Relaxed crystal structures

ZrGeTe (P-3m1), relaxed in PBE:
{"group": "P-3m1", "cell": {"a": 4.133, "c": 10.686}, "sites": [["Zr", "2c", 0, 0, 0.1716], ["Ge", "2d", "1/3", "2/3", 0.9805], ["Te", "2d", "1/3", "2/3", 0.3363]]}

ZrGeTe (P4/nmm), relaxed in PBE:
{"group": "P4/nmm", "origin": 2, "cell": {"a": 3.783, "c": 9.797}, "sites": [["Zr", "2c", 0.25, 0.25, 0.2215], ["Ge", "2a", 0.75, 0.25, 0], ["Te", "2c", 0.25, 0.25, 0.6469]]}

Ta6GeTe2 (I4/mmm), relaxed in PBE:
{"group": "I4/mmm", "cell": {"a": 3.468, "c": 31.165}, "sites": [["Ge", "2a", 0, 0, 0], ["Ta", "4e", 0.5, 0.5, 0.0465], ["Ta", "4e", 0, 0, 0.0937], ["Ta", "4e", 0.5, 0.5, 0.1427], ["Te", "4e", 0, 0, 0.1926]]}

Ta7GeTe2 (Pmma), relaxed in PBE:
{"group": "Pmma", "cell": {"a": 4.83, "b": 4.831, "c": 17.661}, "sites": [["Ta", "2e", 0.25, 0, 0.0447], ["Ta", "2f", 0.75, 0.5, 0.0423], ["Ge", "2e", 0.75, 0, 0.1319], ["Ta", "2f", 0.25, 0.5, 0.1331], ["Ta", "2e", 0.25, 0, 0.2212], ["Ta", "2f", 0.75, 0.5, 0.2214], ["Ta", "2e", 0.75, 0, 0.3072], ["Ta", "2f", 0.25, 0.5, 0.3072], ["Te", "2e", 0.25, 0, 0.3988], ["Te", "2f", 0.75, 0.5, 0.3986]]}

Ta4Te (P4/nmm), relaxed in PBE:
{"group": "P4/nmm", "origin": 2, "cell": {"a": 3.418, "c": 17.867}, "sites": [["Ta", "2c", 0.25, 0.25, 0.0444], ["Ta", "2c", 0.75, 0.75, 0.1344], ["Ta", "2c", 0.25, 0.25, 0.2232], ["Ta", "2c", 0.75, 0.75, 0.3096], ["Te", "2c", 0.25, 0.25, 0.3989]]}

Ta8GeTe (P4/nmm), relaxed in PBE:
{"group": "P4/nmm", "origin": 2, "cell": {"a": 3.417, "c": 33.083}, "sites": [["Ge", "2c", 0.25, 0.25, 0.0232], ["Ta", "2c", 0.75, 0.75, 0.0621], ["Ta", "2c", 0.25, 0.25, 0.1091], ["Ta", "2c", 0.75, 0.75, 0.1572], ["Ta", "2c", 0.25, 0.25, 0.2057], ["Ta", "2c", 0.75, 0.75, 0.2536], ["Ta", "2c", 0.25, 0.25, 0.3025], ["Ta", "2c", 0.75, 0.75, 0.3505], ["Ta", "2c", 0.25, 0.25, 0.3972], ["Te", "2c", 0.75, 0.75, 0.4454]]}

Ta4GeTe2 (I4/mmm), relaxed in PBE:
{"group": "I4/mmm", "cell": {"a": 3.459, "c": 24.954}, "sites": [["Ge", "2a", 0, 0, 0], ["Ta", "4e", 0.5, 0.5, 0.0563], ["Ta", "4e", 0, 0, 0.1168], ["Te", "4e", 0.5, 0.5, 0.1819]]}

Ta8GeTe2 (I4/mmm), relaxed in PBE:
{"group": "I4/mmm", "cell": {"a": 3.435, "c": 37.854}, "sites": [["Ge", "2a", 0, 0, 0], ["Ta", "4e", 0.5, 0.5, 0.0378], ["Ta", "4e", 0, 0, 0.0781], ["Ta", "4e", 0.5, 0.5, 0.1199], ["Ta", "4e", 0, 0, 0.1609], ["Te", "4e", 0.5, 0.5, 0.2026]]}

NbGeSb (P4/nmm), relaxed in PBE:
{"group": "P4/nmm", "origin": 2, "cell": {"a": 3.749, "c": 8.282}, "sites": [["Nb", "2c", 0.25, 0.25, 0.2456], ["Ge", "2a", 0.75, 0.25, 0], ["Sb", "2c", 0.25, 0.25, 0.6138]]}

Ta7Ge (Im-3m), relaxed in PBE:
{"group": "Im-3m", "cell": {"a": 6.578}, "sites": [["Ge", "2a", 0, 0, 0], ["Ta", "6b", 0, 0.5, 0.5], ["Ta", "8c", 0.25, 0.25, 0.25]]}
